Relaxed structures from a DFT study of the ligand transfer O* + Hacnac → O-H* + acnac* (acnac = 4-iminopent-2-en-2-olate), which hands acnac to a top Hf atom (originally bonded to 5 O) on bare amorphous HfO2

They can include metastable forms and reference structures, such as a clean host or a free molecule. Learned potentials proposed many of the starting structures, and made any amorphous part.

A slab (C5H15Hf28NO60), relaxed in r2SCAN+rVV10 with the first 49 atoms held:
109
Lattice="11.0452 0 0 -0.3012 10.8186 0 0 0 27.5" pbc="T T F"
H 3.936 6.808 6
O 4.147 7.473 6.655
H 0.503 1.544 7.021
H 2.618 3.776 7.005
O 1.034 0.885 7.479
O 1.971 3.436 7.627
H 6.892 8.544 7.691
O 1.544 9.102 7.869
O 9.528 8.735 8.066
Hf 3.057 7.979 8.209
H 4.377 10.627 8.22
O 2.018 6.307 8.3
O 4.565 9.685 8.312
O 6.901 8.257 8.61
Hf -0.088 9.996 8.559
O 10.165 4.413 8.75
Hf 2.333 1.742 8.914
O 4.261 1.958 8.916
Hf 1.026 4.792 8.981
H 6.879 6.044 8.958
O 9.872 0.572 9.287
O 6.962 5.309 9.578
O 7.571 2.533 9.751
Hf 8.725 8.243 9.782
O 1.72 0.124 9.932
Hf 5.617 9.168 10.042
O 1.548 3.061 10.13
Hf 8.717 4.309 10.109
O 3.958 7.954 10.117
Hf 5.618 2.347 10.356
O 9.403 6.454 10.389
O 10.53 9.066 10.431
O 5.564 0.263 10.567
Hf 8.797 1.012 10.78
O 7.66 9.826 10.836
O 0.983 5.385 10.872
O 5.046 4.194 10.951
O 6.887 7.56 10.973
O 9.74 2.813 11.215
Hf 6.206 5.764 11.69
O 1.466 8.172 11.661
Hf 0.733 10.249 11.7
Hf -0.152 6.857 11.828
Hf 0.517 3.438 11.92
O 7.726 4.499 11.956
O 4.279 2.079 12.061
O 6.846 1.814 12.203
Hf 3.387 7.977 12.179
O 5.192 9.052 12.168
O 9.941 0.19 12.289
O 4.162 6.128 12.331
O 0.992 1.497 12.377
O 2.82 10.178 12.49
Hf 5.103 0.278 12.623
O 10.308 5.054 12.605
Hf 4.002 3.954 12.743
Hf 7.381 8.724 12.747
O 9.412 8.084 12.851
O 2.032 4.122 13.155
O 6.757 6.894 13.409
Hf 7.443 3.102 13.632
O 5.753 4.424 13.643
O 6.672 10.451 13.566
O 0.467 9.941 13.754
O 0.484 6.829 13.946
Hf 10.748 1.044 14.026
O -0.066 3.136 14.177
O 3.065 8.131 14.286
O 8.753 1.666 14.406
O 4.446 0.248 14.494
O 3.807 2.866 14.571
Hf 10.365 5.145 14.592
O 8.381 4.708 14.688
Hf 10.258 8.574 14.803
Hf 2.301 10.139 14.896
Hf 1.923 3.308 15.02
O 7.887 8.672 14.959
O 1.534 1.273 15.128
O 6.316 2.483 15.213
Hf 7.56 6.529 15.187
O 3.394 5.24 15.341
Hf 7.621 10.793 15.259
Hf 2.037 6.808 15.434
O 9.647 10.452 15.438
O 9.554 6.785 15.654
Hf 5.083 4.188 15.756
O 0.903 4.944 15.845
O 0.984 8.587 15.859
Hf 4.87 1.129 16.254
O 6.262 5.725 16.356
O 6.563 0.109 16.682
O 3.112 10.638 16.669
O 4.469 2.906 17.136
O 2.649 7.036 17.408
H 3.941 8.746 17.436
H 5.554 9.358 17.47
N 4.903 8.612 17.728
H 2.8 4.217 18.287
C 3.161 6.307 18.343
H 1.343 5.205 18.547
C 5.261 7.616 18.503
H 7.259 8.408 18.546
C 2.397 5.102 18.795
H 7.13 6.645 18.773
C 4.4 6.579 18.898
C 6.671 7.608 18.996
H 4.784 5.875 19.624
H 2.526 4.938 19.864
H 6.683 7.74 20.08

A slab (C5H15Hf28NO60), relaxed in r2SCAN+rVV10 with the first 49 atoms held:
109
Lattice="11.0452 0 0 -0.3012 10.8186 0 0 0 27.5" pbc="T T F"
H 3.936 6.808 6
O 4.147 7.473 6.655
H 0.503 1.544 7.021
H 2.618 3.776 7.005
O 1.034 0.885 7.479
O 1.971 3.436 7.627
H 6.892 8.544 7.691
O 1.544 9.102 7.869
O 9.528 8.735 8.066
Hf 3.057 7.979 8.209
H 4.377 10.627 8.22
O 2.018 6.307 8.3
O 4.565 9.685 8.312
O 6.901 8.257 8.61
Hf -0.088 9.996 8.559
O 10.165 4.413 8.75
Hf 2.333 1.742 8.914
O 4.261 1.958 8.916
Hf 1.026 4.792 8.981
H 6.879 6.044 8.958
O 9.872 0.572 9.287
O 6.962 5.309 9.578
O 7.571 2.533 9.751
Hf 8.725 8.243 9.782
O 1.72 0.124 9.932
Hf 5.617 9.168 10.042
O 1.548 3.061 10.13
Hf 8.717 4.309 10.109
O 3.958 7.954 10.117
Hf 5.618 2.347 10.356
O 9.403 6.454 10.389
O 10.53 9.066 10.431
O 5.564 0.263 10.567
Hf 8.797 1.012 10.78
O 7.66 9.826 10.836
O 0.983 5.385 10.872
O 5.046 4.194 10.951
O 6.887 7.56 10.973
O 9.74 2.813 11.215
Hf 6.206 5.764 11.69
O 1.466 8.172 11.661
Hf 0.733 10.249 11.7
Hf -0.152 6.857 11.828
Hf 0.517 3.438 11.92
O 7.726 4.499 11.956
O 4.279 2.079 12.061
O 6.846 1.814 12.203
Hf 3.387 7.977 12.179
O 5.192 9.052 12.168
O 9.937 0.185 12.29
O 4.162 6.126 12.33
O 0.985 1.496 12.374
O 2.823 10.182 12.463
Hf 5.088 0.273 12.621
O 10.308 5.055 12.611
Hf 7.381 8.726 12.745
Hf 4.009 3.953 12.752
O 9.415 8.084 12.855
O 2.037 4.102 13.152
O 6.763 6.892 13.408
Hf 7.45 3.103 13.626
O 5.76 4.424 13.641
O 6.673 10.451 13.563
O 0.472 9.94 13.759
O 0.49 6.827 13.944
Hf 10.743 1.042 14.023
O -0.07 3.136 14.179
O 3.074 8.138 14.278
O 8.752 1.664 14.408
O 4.452 0.199 14.502
O 3.815 2.836 14.592
Hf 10.363 5.143 14.599
O 8.375 4.712 14.706
Hf 10.263 8.574 14.804
Hf 2.293 10.154 14.933
Hf 1.923 3.302 15.02
O 7.884 8.669 14.961
O 1.52 1.273 15.118
O 6.324 2.5 15.209
Hf 7.557 6.539 15.192
O 3.399 5.223 15.262
Hf 7.618 10.791 15.257
Hf 2.062 6.792 15.389
O 9.648 10.447 15.439
O 9.561 6.788 15.661
Hf 5.088 4.2 15.757
O 0.911 4.942 15.843
O 0.991 8.572 15.872
Hf 4.87 1.157 16.234
O 6.2 5.802 16.344
O 6.556 0.113 16.671
O 3.058 10.745 16.683
O 4.507 2.926 17.143
O 2.76 7.018 17.34
H 4.688 7.781 17.344
H 5.66 9.233 17.498
N 4.958 8.598 17.877
H 0.386 6.565 18.005
C 2.256 7.532 18.413
C 0.875 7.109 18.812
C 4.162 9.045 18.826
H 0.272 7.975 19.086
C 2.949 8.444 19.187
H 5.574 10.617 19.234
H 4.159 0.256 19.332
C 4.583 10.286 19.542
H 0.933 6.452 19.684
H 2.439 8.855 20.048
H 4.577 10.115 20.62

A slab (C5H15Hf28NO60), relaxed in r2SCAN+rVV10 with the first 49 atoms held:
109
Lattice="11.0452 0 0 -0.3012 10.8186 0 0 0 27.5" pbc="T T F"
H 3.936 6.808 6
O 4.147 7.473 6.655
H 0.503 1.544 7.021
H 2.618 3.776 7.005
O 1.034 0.885 7.479
O 1.971 3.436 7.627
H 6.892 8.544 7.691
O 1.544 9.102 7.869
O 9.528 8.735 8.066
Hf 3.057 7.979 8.209
H 4.377 10.627 8.22
O 2.018 6.307 8.3
O 4.565 9.685 8.312
O 6.901 8.257 8.61
Hf -0.088 9.996 8.559
O 10.165 4.413 8.75
Hf 2.333 1.742 8.914
O 4.261 1.958 8.916
Hf 1.026 4.792 8.981
H 6.879 6.044 8.958
O 9.872 0.572 9.287
O 6.962 5.309 9.578
O 7.571 2.533 9.751
Hf 8.725 8.243 9.782
O 1.72 0.124 9.932
Hf 5.617 9.168 10.042
O 1.548 3.061 10.13
Hf 8.717 4.309 10.109
O 3.958 7.954 10.117
Hf 5.618 2.347 10.356
O 9.403 6.454 10.389
O 10.53 9.066 10.431
O 5.564 0.263 10.567
Hf 8.797 1.012 10.78
O 7.66 9.826 10.836
O 0.983 5.385 10.872
O 5.046 4.194 10.951
O 6.887 7.56 10.973
O 9.74 2.813 11.215
Hf 6.206 5.764 11.69
O 1.466 8.172 11.661
Hf 0.733 10.249 11.7
Hf -0.152 6.857 11.828
Hf 0.517 3.438 11.92
O 7.726 4.499 11.956
O 4.279 2.079 12.061
O 6.846 1.814 12.203
Hf 3.387 7.977 12.179
O 5.192 9.052 12.168
O 9.948 0.192 12.284
O 4.161 6.129 12.333
O 0.999 1.502 12.375
O 2.825 10.177 12.504
Hf 5.111 0.281 12.629
O 10.304 5.06 12.605
Hf 3.996 3.952 12.732
Hf 7.379 8.723 12.747
O 9.416 8.087 12.834
O 2.029 4.148 13.156
O 6.759 6.891 13.413
Hf 7.445 3.097 13.631
O 5.744 4.427 13.639
O 6.673 10.451 13.563
O 0.469 9.947 13.749
Hf 10.753 1.048 14.025
O 0.481 6.834 13.957
O -0.069 3.143 14.167
O 3.053 8.115 14.297
O 8.759 1.67 14.402
O 4.457 0.243 14.506
O 3.793 2.89 14.564
Hf 10.348 5.15 14.594
O 8.364 4.713 14.698
Hf 10.241 8.578 14.784
O 7.906 8.672 14.935
Hf 2.302 10.154 14.894
Hf 1.911 3.326 15.017
O 1.531 1.284 15.124
O 6.304 2.463 15.181
Hf 7.543 6.532 15.204
Hf 7.635 10.786 15.259
O 9.662 10.456 15.439
O 3.365 5.217 15.453
Hf 2.009 6.827 15.455
Hf 5.092 4.158 15.74
O 9.544 6.791 15.652
O 0.875 4.948 15.85
O 0.963 8.607 15.854
Hf 4.919 1.064 16.286
O 6.227 5.717 16.349
O 6.62 0.125 16.686
O 3.084 10.662 16.675
O 4.557 2.858 17.167
O 2.444 6.955 17.492
H 3.113 5.245 17.796
H 2.218 9.53 18.216
H 0.659 8.774 18.349
H 3.872 3.886 18.562
N 3.407 4.791 18.657
C 2.279 7.457 18.671
C 1.652 8.796 18.802
C 3.268 5.473 19.77
C 2.695 6.753 19.798
H 1.585 9.101 19.845
H 2.576 7.224 20.763
H 4.183 3.863 20.857
C 3.732 4.837 21.039
H 4.462 5.481 21.53
H 2.893 4.717 21.725
